Relaxed structures from a DFT study of the Mo-terminated A15 Mo3Si(001) / 7 atomic planes of N-terminated rock-salt TiN(111) / Mo-terminated A15 Mo3Si(001) junction

They can include metastable forms and reference structures, such as a clean host or a free molecule. Learned potentials proposed many of the starting structures, and made any amorphous part.

The stack (Mo84N40Si26Ti30), relaxed in r2SCAN under constraints:
180
Lattice="4.9837 0 0 0 14.7555 0 0 0 44" pbc="T T F"
Mo 1.529 4.126 6.5
Mo 1.529 9.045 6.5
Mo 1.529 13.963 6.5
Mo 4.021 0.436 7.711
Si 1.529 1.667 7.711
Mo 4.021 2.898 7.711
Mo 4.021 5.354 7.711
Si 1.529 6.585 7.711
Mo 4.021 7.816 7.711
Mo 4.021 10.273 7.711
Si 1.529 11.504 7.711
Mo 4.021 12.735 7.711
Mo 1.529 4.126 8.922
Mo 1.529 9.045 8.922
Mo 1.529 13.963 8.922
Mo 0.284 1.667 10.134
Mo 2.774 1.667 10.134
Si 4.021 4.126 10.134
Mo 0.284 6.585 10.134
Mo 2.774 6.585 10.134
Si 4.021 9.045 10.134
Mo 0.284 11.504 10.134
Mo 2.774 11.504 10.134
Si 4.021 13.963 10.134
Mo 1.537 13.952 11.44
Mo 1.534 4.131 11.461
Mo 1.517 9.05 11.463
Mo 4.039 0.441 12.489
Si 1.613 1.655 12.499
Mo 4.031 2.904 12.521
Mo 4.035 5.354 12.518
Si 1.461 6.598 12.508
Mo 3.981 7.832 12.525
Mo 4.007 10.279 12.526
Si 1.465 11.496 12.515
Mo 4.04 12.745 12.488
Mo 1.557 4.075 14.019
Mo 1.47 9.088 14.02
Mo 1.555 13.993 13.985
Mo 0.253 1.662 14.684
Mo 2.799 6.491 14.713
Mo 2.832 11.608 14.691
Si 4.085 13.949 14.791
Mo 2.786 1.594 14.949
Si 4.027 4.12 14.896
Mo 0.238 6.737 14.923
Si 3.916 9.097 14.905
Mo 0.331 11.483 14.957
Si 1.412 5.145 16.409
Mo 0.314 0.19 16.859
Mo 2.778 7.578 16.94
Mo 2.784 10.53 16.942
Mo 2.761 13.469 16.91
Mo 0.211 2.984 16.983
Mo 0.379 9.084 16.978
N 3.618 3.145 18.124
N 1.161 4.655 18.093
N 3.66 0.135 18.175
N 1.137 1.639 18.163
N 3.672 9.063 18.203
N 1.151 10.532 18.247
N 3.606 11.979 18.192
N 1.141 13.471 18.18
N 3.621 6.207 18.272
N 1.158 7.628 18.256
Ti 2.066 3.139 19.24
Ti 4.409 4.701 19.219
Ti 1.951 0.251 19.303
Ti 4.436 1.658 19.348
Ti 1.937 6.124 19.33
Ti 1.93 12.001 19.339
Ti 4.472 13.425 19.307
Ti 4.493 7.587 19.407
Ti 4.485 10.569 19.409
Ti 1.978 9.075 19.493
N 0.289 3.167 20.537
N 0.305 0.179 20.588
N 2.784 1.678 20.588
N 2.786 4.642 20.562
N 0.296 6.118 20.619
N 2.799 13.482 20.596
N 2.805 7.581 20.66
N 0.319 9.073 20.656
N 2.806 10.557 20.666
N 0.297 12.007 20.66
Ti 3.64 0.222 21.815
Ti 1.123 1.694 21.806
Ti 3.581 3.16 21.821
Ti 1.104 4.614 21.791
Ti 3.621 6.112 21.857
Ti 1.154 7.61 21.924
Ti 3.66 9.064 21.894
Ti 1.135 10.529 21.909
Ti 3.602 12.001 21.9
Ti 1.129 13.489 21.857
N 4.436 1.666 23.049
N 1.961 0.216 23.055
N 1.939 3.151 23.059
N 4.436 4.642 23.055
N 1.962 6.105 23.096
N 4.457 10.545 23.127
N 1.953 12.045 23.127
N 4.442 13.496 23.119
N 4.456 7.581 23.153
N 1.969 9.056 23.178
Ti 0.279 3.148 24.222
Ti 2.756 1.654 24.306
Ti 2.748 4.636 24.308
Ti 0.328 0.222 24.376
Ti 0.32 6.099 24.384
Ti 2.806 10.565 24.367
Ti 0.307 11.972 24.412
Ti 2.77 13.554 24.408
Ti 2.833 7.523 24.496
Ti 0.191 9.084 24.475
N 3.62 6.017 25.442
N 3.636 0.244 25.523
N 1.107 1.692 25.468
N 3.569 3.16 25.512
N 1.1 4.595 25.458
N 3.581 12.088 25.54
N 1.117 13.508 25.535
N 1.096 7.569 25.622
N 3.623 9.078 25.591
N 1.121 10.584 25.552
Mo 1.879 3.139 26.737
Mo 2.047 9.239 26.732
Mo 4.458 1.694 26.773
Mo 4.464 4.646 26.774
Mo 4.481 13.509 26.804
Mo 1.944 12.033 26.856
Si 0.843 7.079 27.306
Mo 1.928 0.741 28.758
Si 3.326 3.127 28.81
Mo 2.02 5.487 28.792
Si 3.217 8.106 28.82
Mo 4.458 10.631 28.766
Si 3.157 13.032 28.924
Mo 4.411 0.616 29.024
Mo 4.443 5.733 29.001
Mo 2.006 10.562 29.031
Mo 0.789 3.136 29.694
Mo 0.704 8.15 29.696
Mo 0.704 12.987 29.729
Si 0.794 0.729 31.2
Mo 3.236 1.946 31.189
Mo 3.261 4.392 31.19
Si 0.799 5.627 31.207
Mo 3.208 6.871 31.197
Mo 3.213 9.321 31.194
Si 0.646 10.57 31.216
Mo 3.204 11.784 31.226
Mo 3.202 14.235 31.227
Mo 0.743 3.174 32.252
Mo 0.726 8.093 32.254
Mo 0.722 13.028 32.275
Mo 1.976 0.721 33.581
Mo 4.469 0.721 33.581
Si 3.222 3.18 33.581
Mo 1.976 5.639 33.581
Mo 4.469 5.639 33.581
Si 3.222 8.099 33.581
Mo 1.976 10.558 33.581
Mo 4.469 10.558 33.581
Si 3.222 13.017 33.581
Mo 0.73 3.18 34.794
Mo 0.73 8.099 34.794
Mo 0.73 13.017 34.794
Si 0.73 0.721 36.004
Mo 3.222 1.952 36.004
Mo 3.222 4.408 36.004
Si 0.73 5.639 36.004
Mo 3.222 6.87 36.004
Mo 3.222 9.327 36.004
Si 0.73 10.558 36.004
Mo 3.222 11.789 36.004
Mo 3.222 14.245 36.004
Mo 0.73 3.18 37.215
Mo 0.73 8.099 37.215
Mo 0.73 13.017 37.215

The stack (Mo81N40Si25Ti30), relaxed in r2SCAN under constraints:
176
Lattice="4.9837 0 0 0 14.7555 0 0 0 44" pbc="T T F"
Mo 0 2.459 6.5
Mo 0 7.378 6.5
Mo 0 12.296 6.5
Si 0 0 7.711
Mo 2.492 1.231 7.711
Mo 2.492 3.688 7.711
Si 0 4.919 7.711
Mo 2.492 6.149 7.711
Mo 2.492 8.606 7.711
Si 0 9.837 7.711
Mo 2.492 11.068 7.711
Mo 2.492 13.525 7.711
Mo 0 2.459 8.922
Mo 0 7.378 8.922
Mo 0 12.296 8.922
Mo 1.245 0 10.134
Mo 3.738 0 10.134
Si 2.492 2.459 10.134
Mo 1.245 4.919 10.134
Mo 3.738 4.919 10.134
Si 2.492 7.378 10.134
Mo 1.245 9.837 10.134
Mo 3.738 9.837 10.134
Si 2.492 12.296 10.134
Mo 0.003 2.454 11.409
Mo 4.981 12.278 11.435
Mo 4.983 7.401 11.453
Mo 2.493 1.226 12.54
Mo 2.497 3.685 12.492
Si 0.009 4.933 12.466
Mo 2.49 6.158 12.47
Mo 2.489 8.614 12.521
Si 0.02 14.737 12.538
Si 4.972 9.835 12.568
Mo 2.487 11.07 12.559
Mo 2.487 13.509 12.573
Mo 4.975 2.479 13.869
Mo 4.978 7.367 13.943
Mo 4.948 12.277 13.96
Mo 3.762 0.039 14.849
Mo 1.291 4.944 14.781
Mo 3.781 4.918 14.751
Mo 1.221 0.041 14.933
Si 2.471 2.516 14.883
Si 2.477 7.345 14.861
Mo 3.669 9.747 14.904
Mo 1.247 9.774 14.891
Si 2.449 12.234 14.955
Mo 0.18 12.112 16.622
Mo 0.219 2.835 16.738
Mo 2.808 4.476 17.047
Mo 2.674 1.417 17.108
Mo 0.236 5.797 17.06
Mo 2.656 13.478 17.113
Si 0.162 9.044 17.222
N 0.942 7.58 18.035
N 0.974 10.375 18.118
N 3.604 2.981 18.195
N 1.012 4.388 18.189
N 3.51 5.978 18.237
N 3.65 8.947 18.202
N 3.578 11.917 18.152
N 1.001 13.325 18.204
N 3.586 0.077 18.333
N 1.025 1.576 18.261
Ti 1.939 8.899 19.308
Ti 1.865 11.791 19.265
Ti 1.823 0.044 19.392
Ti 4.388 1.514 19.414
Ti 1.87 6.016 19.358
Ti 4.326 7.423 19.374
Ti 4.309 10.458 19.37
Ti 4.394 13.366 19.355
Ti 1.864 3.039 19.479
Ti 4.365 4.489 19.503
N 2.682 7.457 20.619
N 0.207 8.925 20.609
N 2.683 10.379 20.599
N 0.22 11.875 20.612
N 2.69 13.336 20.621
N 0.197 0.076 20.695
N 2.693 1.553 20.665
N 0.205 3.006 20.693
N 2.692 4.513 20.676
N 0.221 5.979 20.656
Ti 1.046 10.385 21.83
Ti 3.512 11.855 21.835
Ti 3.509 0.082 21.897
Ti 1.038 1.57 21.923
Ti 1.054 4.487 21.911
Ti 3.481 5.988 21.874
Ti 1.027 7.468 21.87
Ti 3.523 8.932 21.872
Ti 1.014 13.324 21.874
Ti 3.556 3.02 21.958
N 1.861 0.045 23.095
N 4.347 4.497 23.143
N 1.882 5.989 23.145
N 4.341 7.469 23.113
N 1.858 8.918 23.124
N 4.349 10.4 23.098
N 1.864 11.884 23.068
N 4.339 13.34 23.069
N 4.349 1.534 23.158
N 1.867 3.031 23.178
Ti 0.217 5.978 24.257
Ti 0.23 11.934 24.337
Ti 0.23 0.003 24.363
Ti 2.62 1.517 24.433
Ti 0.213 8.914 24.432
Ti 2.615 10.422 24.386
Ti 2.71 13.343 24.412
Ti 0.213 3.031 24.491
Ti 2.71 4.423 24.602
Ti 2.71 7.525 24.575
N 3.494 5.985 25.397
N 1.06 10.442 25.437
N 1.06 1.492 25.475
N 3.502 11.974 25.54
N 0.999 13.334 25.525
N 0.961 4.5 25.594
N 0.954 7.462 25.573
N 3.508 8.983 25.638
N 3.498 14.701 25.557
N 3.505 2.965 25.673
Mo 4.451 1.35 26.595
Mo 4.459 10.578 26.566
Mo 4.915 5.98 26.791
Mo 3.291 13.337 27.257
Mo 0.938 13.347 27.748
Mo 3.406 3.506 27.89
Mo 0.917 3.725 27.891
Mo 0.917 8.223 27.886
Mo 3.405 8.441 27.883
Si 2.074 10.853 28.048
Si 2.07 1.085 28.053
Si 2.302 5.974 28.075
Mo 4.627 10.928 29.048
Mo 4.623 1.013 29.063
Mo 4.642 5.973 29.204
Mo 2.147 2.293 30.349
Si 4.644 3.476 30.327
Si 4.644 8.469 30.322
Mo 2.148 9.65 30.346
Mo 2.137 12.13 30.33
Si 4.618 13.347 30.259
Mo 2.138 14.566 30.334
Mo 2.154 4.734 30.384
Mo 2.155 7.21 30.383
Mo 4.633 1.039 31.516
Mo 4.634 10.905 31.51
Mo 4.645 5.973 31.568
Si 2.146 1.054 32.771
Mo 0.899 3.513 32.771
Mo 3.393 3.513 32.771
Si 2.146 5.973 32.771
Mo 0.899 8.432 32.771
Mo 3.393 8.432 32.771
Si 2.146 10.891 32.771
Mo 0.899 13.35 32.771
Mo 3.393 13.35 32.771
Mo 4.638 1.054 33.983
Mo 4.638 5.973 33.983
Mo 4.638 10.891 33.983
Mo 2.146 2.282 35.194
Si 4.638 3.513 35.194
Mo 2.146 4.744 35.194
Mo 2.146 7.201 35.194
Si 4.638 8.432 35.194
Mo 2.146 9.663 35.194
Mo 2.146 12.119 35.194
Si 4.638 13.35 35.194
Mo 2.146 14.581 35.194
Mo 4.638 1.054 36.405
Mo 4.638 5.973 36.405
Mo 4.638 10.891 36.405

One of the parted halves (Mo42N40Si13Ti30), relaxed in r2SCAN with the first 24 atoms held:
125
Lattice="4.9837 0 0 0 14.7555 0 0 0 44" pbc="T T F"
Mo 0 2.459 6.5
Mo 0 7.378 6.5
Mo 0 12.296 6.5
Si 0 0 7.711
Mo 2.492 1.231 7.711
Mo 2.492 3.688 7.711
Si 0 4.919 7.711
Mo 2.492 6.149 7.711
Mo 2.492 8.606 7.711
Si 0 9.837 7.711
Mo 2.492 11.068 7.711
Mo 2.492 13.525 7.711
Mo 0 2.459 8.922
Mo 0 7.378 8.922
Mo 0 12.296 8.922
Mo 1.245 0 10.134
Mo 3.738 0 10.134
Si 2.492 2.459 10.134
Mo 1.245 4.919 10.134
Mo 3.738 4.919 10.134
Si 2.492 7.378 10.134
Mo 1.245 9.837 10.134
Mo 3.738 9.837 10.134
Si 2.492 12.296 10.134
Mo 0.004 2.469 11.405
Mo 4.98 7.396 11.433
Mo 4.982 12.274 11.452
Mo 2.496 1.237 12.493
Mo 2.498 3.693 12.544
Si 0.015 4.936 12.545
Mo 2.483 11.063 12.518
Mo 2.49 13.519 12.468
Si 0.009 14.744 12.464
Mo 2.487 6.165 12.576
Mo 2.488 8.604 12.556
Si 4.971 9.84 12.567
Mo 0.001 2.442 13.866
Mo 4.978 12.31 13.94
Mo 4.956 7.398 13.954
Mo 3.768 0.002 14.746
Mo 1.276 14.738 14.78
Si 2.491 2.411 14.893
Mo 1.222 4.885 14.933
Mo 3.768 4.888 14.874
Mo 1.256 9.897 14.883
Mo 3.675 9.926 14.899
Si 2.478 12.333 14.857
Si 2.461 7.442 14.955
Mo 0.123 7.558 16.621
Mo 0.149 2.133 16.697
Mo 2.771 0.462 17.04
Mo 2.608 3.517 17.128
Mo 2.611 6.221 17.124
Mo 0.188 13.898 17.067
Si 0.093 10.631 17.211
N 0.882 12.1 18.009
N 0.915 9.304 18.102
N 0.959 0.554 18.172
N 3.554 1.961 18.187
N 0.938 6.36 18.217
N 3.52 7.774 18.156
N 3.589 10.735 18.2
N 3.445 13.705 18.219
N 0.95 3.373 18.258
N 3.515 4.859 18.348
Ti 1.806 7.896 19.273
Ti 1.868 10.781 19.295
Ti 4.271 12.261 19.35
Ti 1.794 1.89 19.446
Ti 4.328 3.421 19.435
Ti 1.753 4.898 19.396
Ti 4.33 6.32 19.383
Ti 4.251 9.223 19.364
Ti 1.823 13.688 19.365
Ti 4.301 0.452 19.482
N 2.636 6.346 20.646
N 0.159 7.813 20.623
N 2.622 9.302 20.6
N 0.153 10.764 20.596
N 2.627 12.232 20.605
N 0.159 13.71 20.631
N 2.638 0.429 20.674
N 0.15 1.927 20.699
N 2.626 3.385 20.677
N 0.133 4.861 20.714
Ti 0.988 9.297 21.85
Ti 0.995 0.426 21.906
Ti 0.963 6.362 21.902
Ti 3.455 7.838 21.869
Ti 3.469 10.756 21.85
Ti 0.963 12.236 21.877
Ti 3.451 13.698 21.879
Ti 3.502 1.891 21.955
Ti 0.995 3.38 21.959
Ti 3.461 4.877 21.951
N 1.796 7.821 23.03
N 4.286 9.294 23.012
N 1.796 10.767 23.008
N 4.292 12.232 23.027
N 4.29 0.424 23.065
N 1.806 1.908 23.076
N 4.286 3.393 23.08
N 1.798 4.874 23.073
N 4.285 6.346 23.058
N 1.798 13.696 23.055
Ti 0.156 10.765 24.547
Ti 2.658 0.424 24.601
Ti 0.168 1.903 24.624
Ti 2.66 3.386 24.633
Ti 0.164 4.869 24.617
Ti 2.654 6.346 24.595
Ti 0.158 7.82 24.565
Ti 2.649 9.292 24.551
Ti 2.648 12.237 24.56
Ti 0.162 13.706 24.577
N 0.974 0.42 25.41
N 3.467 1.901 25.425
N 0.972 3.389 25.427
N 3.463 4.874 25.424
N 0.969 6.355 25.402
N 3.464 7.828 25.383
N 0.972 9.295 25.366
N 3.463 10.76 25.366
N 0.97 12.226 25.379
N 3.465 13.698 25.394

One of the parted halves (Mo39Si12), relaxed in r2SCAN with the first 24 atoms held:
51
Lattice="4.9837 0 0 0 14.7555 0 0 0 44" pbc="T T F"
Mo 1.736 1.87 33.637
Mo 4.23 1.87 33.637
Si 2.983 4.329 33.637
Mo 1.736 6.788 33.637
Mo 4.23 6.788 33.637
Si 2.983 9.248 33.637
Mo 1.736 11.707 33.637
Mo 4.23 11.707 33.637
Si 2.983 14.166 33.637
Mo 0.491 4.329 34.849
Mo 0.491 9.248 34.849
Mo 0.491 14.166 34.849
Mo 2.983 0.639 36.06
Si 0.491 1.87 36.06
Mo 2.983 3.101 36.06
Mo 2.983 5.557 36.06
Si 0.491 6.788 36.06
Mo 2.983 8.019 36.06
Mo 2.983 10.476 36.06
Si 0.491 11.707 36.06
Mo 2.983 12.938 36.06
Mo 0.491 4.329 37.271
Mo 0.491 9.248 37.271
Mo 0.491 14.166 37.271
Mo 0.492 4.329 27.695
Mo 0.493 9.254 27.696
Mo 0.491 14.16 27.696
Si 2.983 4.329 28.637
Si 2.984 9.248 28.638
Si 2.983 14.166 28.638
Mo 1.748 1.871 28.838
Mo 4.219 1.869 28.839
Mo 1.747 6.789 28.838
Mo 4.218 6.787 28.839
Mo 1.746 11.707 28.837
Mo 4.219 11.707 28.838
Mo 0.491 4.329 29.983
Mo 0.491 9.248 29.983
Mo 0.491 14.166 29.983
Mo 2.984 0.632 31.183
Si 0.491 1.87 31.201
Mo 2.982 3.108 31.183
Mo 2.984 5.55 31.183
Si 0.491 6.788 31.201
Mo 2.982 8.027 31.182
Mo 2.984 10.469 31.183
Si 0.491 11.707 31.201
Mo 2.982 12.945 31.183
Mo 0.491 4.329 32.426
Mo 0.491 9.248 32.426
Mo 0.491 14.166 32.426
